Relaxed structures: P-62m CaAgAs(0001) on P-3m1 HfS2(0001)

2 cells of CaAgAs(0001) on 8 of HfS2(0001), with [11-20] along [11-20]; the film is strained by +1.1% and +1.1% in the plane and −0.6% along its normal. The learned potential PET-MAD placed the film on the substrate, for up to three pairs of terminations. DFT then relaxed up to 6 Å on each side of the interface, with the rest of the substrate held and the rest of the film rigid, and the same atoms of each slab alone.

The interface (36 Ag, 36 As, 36 Ca, 32 Hf and 64 S atoms), relaxed in r2SCAN+rVV10:
204
Lattice="7.2596 0 0 0 12.5741 0 0 0 61.44" pbc="T T F"
S 1.813 1.04 6.721
S 5.443 1.04 6.721
S 3.628 4.183 6.721
S 7.258 4.183 6.721
S 1.813 7.327 6.721
S 5.443 7.327 6.721
S 3.628 10.47 6.721
S 7.258 10.47 6.721
Hf 1.81 3.13 8.157
Hf 5.439 3.13 8.157
Hf 3.624 6.273 8.157
Hf 7.254 6.273 8.157
Hf 1.81 9.417 8.157
Hf 5.439 9.417 8.157
Hf 3.624 12.56 8.157
Hf 7.254 12.56 8.157
S 3.626 2.088 9.592
S 7.256 2.088 9.592
S 1.812 5.232 9.592
S 5.441 5.232 9.592
S 3.626 8.375 9.592
S 7.256 8.375 9.592
S 1.812 11.519 9.592
S 5.441 11.519 9.592
S 1.815 1.048 12.603
S 5.445 1.048 12.603
S 0 4.191 12.603
S 3.63 4.191 12.603
S 1.815 7.335 12.603
S 5.445 7.335 12.603
S 0 10.478 12.603
S 3.63 10.478 12.603
Hf 0 0 14.039
Hf 3.63 0 14.039
Hf 1.815 3.143 14.039
Hf 5.445 3.143 14.039
Hf 0 6.287 14.039
Hf 3.63 6.287 14.039
Hf 1.815 9.431 14.039
Hf 5.445 9.431 14.039
S 0 2.096 15.475
S 3.63 2.096 15.475
S 1.815 5.239 15.475
S 5.445 5.239 15.475
S 0 8.383 15.475
S 3.63 8.383 15.475
S 1.815 11.526 15.475
S 5.445 11.526 15.475
S 1.815 1.048 18.488
S 5.445 1.048 18.488
S 0 4.191 18.488
S 3.63 4.191 18.488
S 1.815 7.335 18.488
S 5.445 7.335 18.488
S 0 10.478 18.488
S 3.63 10.478 18.488
Hf 0 0 19.924
Hf 3.63 0 19.924
Hf 1.815 3.143 19.924
Hf 5.445 3.143 19.924
Hf 0 6.287 19.924
Hf 3.63 6.287 19.924
Hf 1.815 9.431 19.924
Hf 5.445 9.431 19.924
S 0 2.096 21.36
S 3.63 2.096 21.36
S 1.815 5.239 21.36
S 5.445 5.239 21.36
S 0 8.383 21.36
S 3.63 8.383 21.36
S 1.815 11.526 21.36
S 5.445 11.526 21.36
S 0.005 4.203 24.234
S 3.624 4.198 24.247
S 1.818 7.412 24.335
S 5.432 7.419 24.321
S 1.83 0.981 24.357
S 5.43 0.963 24.362
S 0.009 10.45 24.444
S 3.623 10.454 24.454
Hf 5.453 3.135 25.607
Hf 1.807 3.155 25.632
Hf 3.629 6.327 25.694
Hf 7.248 6.334 25.667
Hf 0.017 12.56 25.838
Hf 1.815 9.451 25.917
Hf 5.448 9.45 25.884
Hf 3.613 12.547 25.855
S 5.441 5.199 27.113
S 1.792 5.258 27.127
S 0.01 2.18 27.172
S 3.638 2.188 27.24
S 3.652 8.32 27.343
S 7.247 8.316 27.323
S 1.81 11.558 27.35
S 5.45 11.576 27.369
Ca 5.556 1.325 29.34
Ca 5.554 6.856 29.343
Ca 2.578 3.937 29.441
As 6.907 4.056 29.855
Ag 0.73 5.941 31.235
As 3.351 6.179 31.293
As 3.325 1.856 31.356
Ag 0.673 2.21 31.366
As 6.929 8.33 31.387
Ag 1.398 10.341 31.417
As 6.931 12.348 31.36
Ag 4.96 4.007 31.494
Ag 4.262 8.748 31.532
Ag 4.277 11.892 31.518
Ca 1.792 0.297 33.428
Ca 5.459 1.425 33.423
Ca 2.631 4.037 33.407
As 6.956 4.032 33.362
Ca 5.472 6.624 33.405
Ca 1.799 7.76 33.41
As 3.276 10.322 33.417
Ca 6.298 10.325 33.449
As 3.294 1.933 35.544
Ag 0.546 2.474 35.544
Ag 5.144 4.003 35.543
Ag 0.583 5.61 35.544
As 3.303 6.119 35.544
As 6.924 8.22 35.544
Ag 4.175 8.761 35.544
Ag 1.514 10.29 35.543
Ag 4.213 11.897 35.544
As 6.933 12.406 35.544
Ca 1.782 0.347 37.663
Ca 5.429 1.428 37.663
Ca 2.687 4.018 37.663
As 6.934 4.037 37.663
Ca 5.412 6.634 37.663
Ca 1.799 7.715 37.663
As 3.305 10.324 37.663
Ca 6.317 10.305 37.663
As 3.294 1.933 39.782
Ag 0.546 2.474 39.783
Ag 5.144 4.003 39.782
Ag 0.583 5.61 39.782
As 3.303 6.119 39.783
As 6.924 8.22 39.782
Ag 4.175 8.761 39.783
Ag 1.514 10.29 39.782
Ag 4.213 11.897 39.782
As 6.933 12.406 39.783
Ca 1.782 0.347 41.901
Ca 5.429 1.428 41.902
Ca 2.687 4.018 41.902
As 6.934 4.037 41.901
Ca 5.412 6.634 41.901
Ca 1.799 7.715 41.902
As 3.305 10.324 41.901
Ca 6.317 10.305 41.902
As 3.294 1.933 44.021
Ag 0.546 2.474 44.021
Ag 5.144 4.003 44.02
Ag 0.583 5.61 44.021
As 3.303 6.119 44.021
As 6.924 8.22 44.021
Ag 4.175 8.761 44.021
Ag 1.514 10.29 44.02
Ag 4.213 11.897 44.021
As 6.933 12.406 44.021
Ca 1.782 0.347 46.14
Ca 5.429 1.428 46.14
Ca 2.687 4.018 46.14
As 6.934 4.037 46.14
Ca 5.412 6.634 46.14
Ca 1.799 7.715 46.14
As 3.305 10.324 46.14
Ca 6.317 10.305 46.14
As 3.294 1.933 48.259
Ag 0.546 2.474 48.26
Ag 5.144 4.003 48.259
Ag 0.583 5.61 48.259
As 3.303 6.119 48.26
As 6.924 8.22 48.259
Ag 4.175 8.761 48.26
Ag 1.514 10.29 48.259
Ag 4.213 11.897 48.259
As 6.933 12.406 48.26
Ca 1.823 0.312 50.328
Ca 2.656 4.029 50.336
Ca 1.823 7.747 50.335
As 3.333 10.32 50.349
Ca 5.392 1.408 50.395
Ca 5.393 6.651 50.387
Ca 6.33 10.317 50.364
As 6.87 4.031 50.47
Ag 0.655 2.404 52.245
Ag 0.661 5.653 52.249
Ag 4.952 4.027 52.352
Ag 4.204 8.712 52.418
Ag 4.203 11.92 52.427
As 3.299 1.946 52.477
As 3.303 6.112 52.476
As 6.935 8.195 52.546
Ag 1.501 10.316 52.461
As 6.933 12.438 52.546
Ca 1.959 0.3 54.317
Ca 1.964 7.758 54.322
Ca 6.065 10.316 54.301
As 3.198 10.318 54.706

The strained slab of P-62m CaAgAs(0001) alone (36 Ag, 36 As and 36 Ca atoms), relaxed in r2SCAN+rVV10:
108
Lattice="7.2596 0 0 0 12.5741 0 0 0 40.32" pbc="T T F"
As 6.833 4.039 7.407
Ca 2.455 4.037 7.742
Ca 5.588 1.47 7.755
Ca 5.586 6.607 7.755
As 3.303 1.926 9.51
As 3.303 6.149 9.51
Ag 0.581 2.421 9.629
Ag 5.123 4.037 9.604
Ag 0.58 5.657 9.622
As 6.927 8.253 9.589
As 6.93 12.397 9.589
Ag 1.342 10.323 9.718
Ag 4.277 8.696 9.81
Ag 4.28 11.954 9.807
As 3.254 10.329 11.615
Ca 1.77 0.356 11.66
Ca 5.46 1.474 11.711
Ca 2.687 4.037 11.679
As 6.966 4.043 11.716
Ca 5.458 6.601 11.717
Ca 1.771 7.718 11.654
Ca 6.283 10.323 11.705
As 3.296 1.941 13.802
Ag 0.547 2.482 13.802
Ag 5.146 4.011 13.801
Ag 0.585 5.618 13.802
As 3.305 6.127 13.802
As 6.926 8.228 13.802
Ag 4.177 8.769 13.802
Ag 1.516 10.298 13.801
Ag 4.215 11.905 13.802
As 6.935 12.414 13.802
Ca 1.784 0.355 15.921
Ca 5.431 1.436 15.921
Ca 2.689 4.027 15.921
As 6.936 4.045 15.921
Ca 5.413 6.642 15.921
Ca 1.801 7.723 15.921
As 3.307 10.332 15.921
Ca 6.318 10.313 15.921
As 3.296 1.941 18.04
Ag 0.547 2.482 18.041
Ag 5.146 4.011 18.04
Ag 0.585 5.618 18.04
As 3.305 6.127 18.04
As 6.926 8.228 18.04
Ag 4.177 8.769 18.041
Ag 1.516 10.298 18.04
Ag 4.215 11.905 18.04
As 6.935 12.414 18.04
Ca 1.784 0.355 20.159
Ca 5.431 1.436 20.159
Ca 2.689 4.027 20.16
As 6.936 4.045 20.159
Ca 5.413 6.642 20.159
Ca 1.801 7.723 20.159
As 3.307 10.332 20.159
Ca 6.318 10.313 20.16
As 3.296 1.941 22.279
Ag 0.547 2.482 22.279
Ag 5.146 4.011 22.278
Ag 0.585 5.618 22.279
As 3.305 6.127 22.279
As 6.926 8.228 22.279
Ag 4.177 8.769 22.279
Ag 1.516 10.298 22.278
Ag 4.215 11.905 22.279
As 6.935 12.414 22.279
Ca 1.784 0.355 24.398
Ca 5.431 1.436 24.398
Ca 2.689 4.027 24.398
As 6.936 4.045 24.398
Ca 5.413 6.642 24.398
Ca 1.801 7.723 24.398
As 3.307 10.332 24.398
Ca 6.318 10.313 24.398
As 3.296 1.941 26.517
Ag 0.547 2.482 26.518
Ag 5.146 4.011 26.517
Ag 0.585 5.618 26.517
As 3.305 6.127 26.517
As 6.926 8.228 26.517
Ag 4.177 8.769 26.518
Ag 1.516 10.298 26.517
Ag 4.215 11.905 26.517
As 6.935 12.414 26.517
Ca 1.825 0.32 28.586
Ca 2.658 4.038 28.594
Ca 5.395 6.659 28.645
Ca 1.825 7.755 28.593
As 3.335 10.328 28.607
Ca 6.331 10.325 28.622
Ca 5.394 1.416 28.653
As 6.872 4.039 28.727
Ag 0.657 2.412 30.503
Ag 0.662 5.662 30.507
Ag 4.954 4.035 30.61
As 3.301 1.954 30.734
As 3.304 6.12 30.734
Ag 4.206 8.72 30.675
Ag 1.503 10.324 30.718
Ag 4.205 11.928 30.685
As 6.937 8.203 30.804
As 6.935 12.446 30.804
Ca 1.961 0.308 32.575
Ca 1.966 7.767 32.58
Ca 6.067 10.325 32.559
As 3.2 10.326 32.964
